Relaxed structures: C2/m NbTe2(20-1) on P42/mnm MgF2(101)

3 cells of NbTe2(20-1) on 4 of MgF2(101), with [132] along [1-2-1]; the film is strained by −1.6% and −4.7% in the plane and +3.2% along its normal. The learned potential PET-MAD placed the film on the substrate, for up to three pairs of terminations. DFT then relaxed up to 6 Å on each side of the interface, with the rest of the substrate held and the rest of the film rigid, and the same atoms of each slab alone.

The interface (128 F, 64 Mg, 18 Nb and 36 Te atoms), relaxed in r2SCAN+rVV10:
246
Lattice="9.1727 5.495 0 -9.1727 5.495 0 0 0 46.08" pbc="T T F"
F -3.678 2.258 6.591
F 0.908 2.258 6.591
F -7.792 5.004 6.589
F -3.205 5.004 6.589
F 1.381 5.004 6.589
F 5.967 5.004 6.589
F -3.678 7.753 6.591
F 0.908 7.753 6.591
Mg 0.13 0.723 7.379
Mg -2.424 3.471 7.377
Mg 2.162 3.471 7.377
Mg -4.456 6.218 7.379
Mg 0.13 6.218 7.379
Mg 4.716 6.218 7.379
Mg -2.424 8.966 7.377
Mg 2.162 8.966 7.377
F -1.399 1.837 8.044
F -5.483 4.584 8.046
F -0.896 4.585 8.046
F 3.69 4.585 8.046
F -5.986 7.332 8.044
F -1.399 7.332 8.044
F 3.187 7.332 8.044
F -0.896 10.079 8.046
F 0.902 0.598 9.168
F -3.196 3.345 9.168
F 1.39 3.345 9.168
F -3.684 6.093 9.168
F 0.902 6.093 9.168
F 5.488 6.093 9.168
F -3.196 8.84 9.168
F 1.39 8.84 9.168
Mg 2.314 1.75 9.878
Mg -2.273 1.75 9.878
Mg -4.607 4.497 9.879
Mg -0.021 4.497 9.879
Mg 4.566 4.497 9.879
Mg -2.273 7.245 9.878
Mg 2.314 7.245 9.878
Mg -0.021 9.992 9.879
F -0.897 2.903 10.643
F 3.689 2.903 10.643
F -5.982 5.651 10.643
F -1.395 5.651 10.643
F 3.191 5.651 10.643
F 7.777 5.651 10.643
F -0.897 8.398 10.643
F 3.689 8.398 10.643
F 1.388 1.682 11.654
F -3.681 4.429 11.654
F 0.905 4.429 11.654
F 5.491 4.429 11.654
F -3.198 7.177 11.654
F 1.388 7.177 11.654
F 5.975 7.177 11.654
F 0.905 9.924 11.654
Mg -4.586 2.84 12.418
Mg 0 2.84 12.418
Mg 4.586 2.84 12.418
Mg -6.879 5.588 12.418
Mg -2.293 5.588 12.418
Mg 2.293 5.588 12.418
Mg 6.879 5.588 12.418
Mg 0 8.335 12.418
F -0.905 1.252 13.183
F -5.975 3.999 13.183
F -1.388 3.999 13.183
F 3.198 3.999 13.183
F -5.491 6.747 13.183
F -0.905 6.747 13.183
F 3.682 6.747 13.183
F -1.388 9.494 13.183
F -3.681 2.762 14.18
F 0.905 2.762 14.18
F -7.784 5.51 14.18
F -3.198 5.51 14.18
F 1.388 5.51 14.18
F 5.975 5.51 14.18
F -3.682 8.257 14.18
F 0.905 8.257 14.18
Mg 0 1.173 14.945
Mg -2.293 3.921 14.945
Mg 2.293 3.921 14.945
Mg -4.586 6.668 14.945
Mg 0 6.668 14.945
Mg 4.586 6.668 14.945
Mg -2.293 9.416 14.945
Mg 2.293 9.416 14.945
F -1.388 2.332 15.709
F 3.198 2.332 15.709
F -5.491 5.08 15.709
F -0.905 5.08 15.709
F 3.682 5.08 15.709
F 8.268 5.08 15.709
F -1.388 7.827 15.709
F 3.198 7.827 15.709
F 0.905 1.095 16.706
F -3.198 3.842 16.706
F 1.388 3.842 16.706
F 5.975 3.842 16.706
F -3.681 6.59 16.706
F 0.905 6.59 16.706
F 5.491 6.59 16.706
F 1.388 9.338 16.706
Mg -2.293 2.254 17.471
Mg 2.293 2.254 17.471
Mg -4.586 5.001 17.471
Mg 0 5.001 17.471
Mg 4.586 5.001 17.471
Mg -2.293 7.749 17.471
Mg 2.293 7.749 17.471
Mg 0 10.496 17.471
F -5.491 3.412 18.235
F -0.905 3.413 18.235
F 3.681 3.412 18.235
F -5.975 6.16 18.235
F -1.388 6.16 18.235
F 3.198 6.16 18.235
F 7.784 6.16 18.235
F -0.905 8.908 18.235
F -3.198 2.175 19.232
F 1.388 2.175 19.232
F -3.681 4.923 19.232
F 0.905 4.923 19.232
F 5.491 4.923 19.232
F -3.198 7.67 19.232
F 1.388 7.67 19.232
F 0.905 10.418 19.232
Mg -4.586 3.334 19.997
Mg 0 3.334 19.997
Mg 4.586 3.334 19.997
Mg -6.879 6.082 19.997
Mg -2.293 6.082 19.997
Mg 2.293 6.082 19.997
Mg 6.88 6.082 19.997
Mg 0 8.829 19.997
F -0.886 1.731 20.763
F -5.995 4.478 20.76
F -1.407 4.478 20.764
F 3.175 4.473 20.756
F -5.469 7.223 20.765
F -0.887 7.224 20.757
F 3.707 7.222 20.759
F -1.408 9.973 20.765
F -3.701 3.28 21.786
F 0.886 3.272 21.783
F -7.77 6.022 21.779
F -3.176 6.022 21.785
F 1.404 6.018 21.778
F 5.998 6.027 21.785
F -3.7 8.772 21.782
F 0.88 8.77 21.78
Mg 0.016 1.671 22.549
Mg -6.902 4.419 22.538
Mg 2.277 4.414 22.541
Mg -4.562 7.166 22.549
Mg 0.008 7.159 22.535
Mg 4.609 7.169 22.547
Mg -2.307 4.416 22.552
Mg 6.86 4.42 22.55
F 3.715 5.546 23.228
F -5.472 5.553 23.248
F 3.168 8.299 23.232
F -1.415 2.8 23.259
F 3.185 2.805 23.257
F -0.881 5.547 23.257
F 8.286 5.555 23.261
F -1.412 8.302 23.25
F 0.891 1.588 24.379
F -3.17 4.335 24.391
F 1.423 4.336 24.369
F 5.995 4.329 24.386
F -3.696 7.073 24.386
F 0.859 7.097 24.355
F 5.461 7.082 24.398
F 1.403 9.835 24.371
Mg -4.707 5.426 25.041
Mg 4.454 5.429 25.031
Mg -2.166 8.174 25.05
Mg 2.375 8.179 25.016
Mg -2.172 2.696 25.065
Mg 2.415 2.688 25.054
Mg -0.089 5.439 25.053
Mg 9.062 5.444 25.054
F 3.104 6.592 25.737
F -1.391 1.143 25.82
F -5.475 3.84 25.752
F -0.847 3.874 25.796
F 3.692 3.888 25.815
F -5.98 6.627 25.816
F -1.371 6.633 25.81
F -0.891 9.383 25.816
Te 0.893 1.278 28.597
Te -2.213 3.105 28.636
Te 0.942 8.682 28.635
Te -5.219 4.967 28.664
Te 7.004 5.024 28.679
Te 4.008 6.862 28.691
Te 3.97 3.123 29.12
Te 0.91 4.97 29.055
Te -2.174 6.802 29.111
Nb -0.3 2.775 30.572
Nb -3.356 4.611 30.644
Nb -6.427 6.446 30.626
Nb -0.088 10.463 30.618
Nb 3.169 5.347 30.731
Nb 6.037 6.803 30.683
Nb 0.117 7.183 30.709
Nb 2.96 8.64 30.651
Nb -2.938 9.013 30.758
Te 1.966 3.163 32.177
Te -1.061 4.992 32.169
Te -4.145 6.826 32.208
Te -1.117 1.224 32.6
Te -4.208 3.047 32.635
Te -7.266 4.872 32.612
Te 5.043 5.021 32.708
Te 1.987 6.851 32.682
Te -1.048 8.681 32.689
Te 0.917 1.121 35.616
Te 3.902 2.824 35.573
Te -2.14 2.953 35.616
Te 0.845 4.655 35.573
Te -5.198 4.784 35.616
Te -2.213 6.487 35.573
Te 6.979 4.685 36.07
Te 3.922 6.517 36.07
Te 0.864 8.348 36.07
Nb 2.717 4.309 37.531
Nb -0.34 6.141 37.531
Nb -3.398 7.973 37.531
Nb -0.126 2.86 37.587
Nb -3.184 4.692 37.587
Nb -6.242 6.523 37.587
Nb 6.21 6.907 37.635
Nb 3.153 8.738 37.635
Nb 0.095 10.57 37.635
Te 4.999 4.691 39.144
Te 1.941 6.523 39.144
Te -1.116 8.354 39.144
Te -1.096 1.051 39.602
Te 1.903 2.785 39.565
Te -4.153 2.883 39.602
Te -1.155 4.617 39.565
Te -7.211 4.714 39.602
Te -4.212 6.449 39.565

The strained slab of C2/m NbTe2(20-1) alone (18 Nb and 36 Te atoms), relaxed in r2SCAN+rVV10:
54
Lattice="9.1727 5.495 0 -9.1727 5.495 0 0 0 24" pbc="T T F"
Te 0.924 1.352 6.466
Te -2.133 3.186 6.468
Te -5.192 5.016 6.466
Te 7.079 5.101 6.517
Te 4.021 6.933 6.517
Te 0.962 8.763 6.516
Te 4.005 3.215 6.966
Te 0.949 5.046 6.965
Te -2.111 6.879 6.965
Nb -0.255 2.852 8.454
Nb -3.316 4.685 8.454
Nb -6.373 6.515 8.454
Nb 6.073 6.89 8.499
Nb 3.014 8.721 8.498
Nb -0.042 10.552 8.499
Nb 3.224 5.442 8.596
Nb 0.164 7.273 8.595
Nb -2.894 9.106 8.596
Te 2.029 3.246 10.025
Te -1.03 5.076 10.024
Te -4.087 6.91 10.026
Te -1.09 1.307 10.465
Te -4.149 3.139 10.465
Te -7.207 4.97 10.466
Te 5.104 5.115 10.553
Te 2.045 6.945 10.552
Te -1.012 8.776 10.552
Te 3.992 2.974 13.423
Te 0.934 4.805 13.423
Te -2.123 6.637 13.423
Te 1.007 1.271 13.466
Te -2.05 3.103 13.466
Te -5.108 4.934 13.466
Te 7.069 4.835 13.92
Te 4.012 6.667 13.92
Te 0.954 8.498 13.92
Nb -0.037 3.01 15.437
Nb 2.807 4.46 15.381
Nb -3.094 4.842 15.437
Nb -0.25 6.291 15.381
Nb -6.152 6.673 15.437
Nb -3.308 8.123 15.381
Nb 6.3 7.057 15.485
Nb 3.242 8.888 15.485
Nb 0.185 10.72 15.485
Te 5.089 4.841 16.993
Te 2.031 6.673 16.993
Te -1.026 8.505 16.993
Te 1.993 2.936 17.414
Te -1.065 4.767 17.414
Te -4.122 6.599 17.414
Te -1.006 1.201 17.451
Te -4.064 3.033 17.451
Te -7.121 4.865 17.451
